Relaxed crystal structures

Li5In2Al2 (P-3m1), relaxed in r2SCAN:
{"group": "P-3m1", "cell": {"a": 4.596, "c": 8.566}, "sites": [["Li", "1a", 0, 0, 0], ["Li", "2d", "1/3", "2/3", 0.1177], ["Li", "2d", "1/3", "2/3", 0.4457], ["In", "2d", "1/3", "2/3", 0.7779], ["Al", "2c", 0, 0, 0.3396]]}

Li5Pd4 (P-3m1), relaxed in r2SCAN:
{"group": "P-3m1", "cell": {"a": 4.204, "c": 7.84}, "sites": [["Li", "1a", 0, 0, 0], ["Pd", "2d", "1/3", "2/3", 0.111], ["Li", "2d", "1/3", "2/3", 0.4399], ["Li", "2d", "1/3", "2/3", 0.7871], ["Pd", "2c", 0, 0, 0.3288]]}

Li5Zn4 (P-3m1), relaxed in r2SCAN:
{"group": "P-3m1", "cell": {"a": 4.338, "c": 8.027}, "sites": [["Li", "1a", 0, 0, 0], ["Li", "2d", "1/3", "2/3", 0.1243], ["Li", "2d", "1/3", "2/3", 0.4458], ["Zn", "2d", "1/3", "2/3", 0.769], ["Zn", "2c", 0, 0, 0.3334]]}

Li5Pt4 (P-3m1), relaxed in PBEsol:
{"group": "P-3m1", "cell": {"a": 2.727, "c": 19.361}, "sites": [["Li", "1a", 0, 0, 0], ["Pt", "2d", "1/3", "2/3", 0.1087], ["Li", "2c", 0, 0, 0.217], ["Pt", "2d", "1/3", "2/3", 0.3257], ["Li", "2d", "1/3", "2/3", 0.5683]]}

Li4TiB4 (P-3m1), relaxed in r2SCAN:
{"group": "P-3m1", "cell": {"a": 3.032, "c": 14.295}, "sites": [["Ti", "1a", 0, 0, 0], ["B", "2d", "1/3", "2/3", 0.1098], ["B", "2d", "1/3", "2/3", 0.8902], ["Li", "2c", 0, 0, 0.2149], ["Li", "2d", "1/3", "2/3", 0.4126]]}

Li4TaB4 (P-3m1), relaxed in r2SCAN:
{"group": "P-3m1", "cell": {"a": 3.026, "c": 14.671}, "sites": [["Ta", "1a", 0, 0, 0], ["B", "2d", "1/3", "2/3", 0.1147], ["B", "2d", "1/3", "2/3", 0.8854], ["Li", "2c", 0, 0, 0.2204], ["Li", "2d", "1/3", "2/3", 0.4136]]}

Li7Pd2 (P-3m1), relaxed in r2SCAN:
{"group": "P-3m1", "cell": {"a": 4.387, "c": 8.04}, "sites": [["Li", "1a", 0, 0, 0], ["Li", "2d", "1/3", "2/3", 0.1065], ["Li", "2d", "1/3", "2/3", 0.4343], ["Pd", "2d", "1/3", "2/3", 0.7696], ["Li", "2c", 0, 0, 0.3188]]}
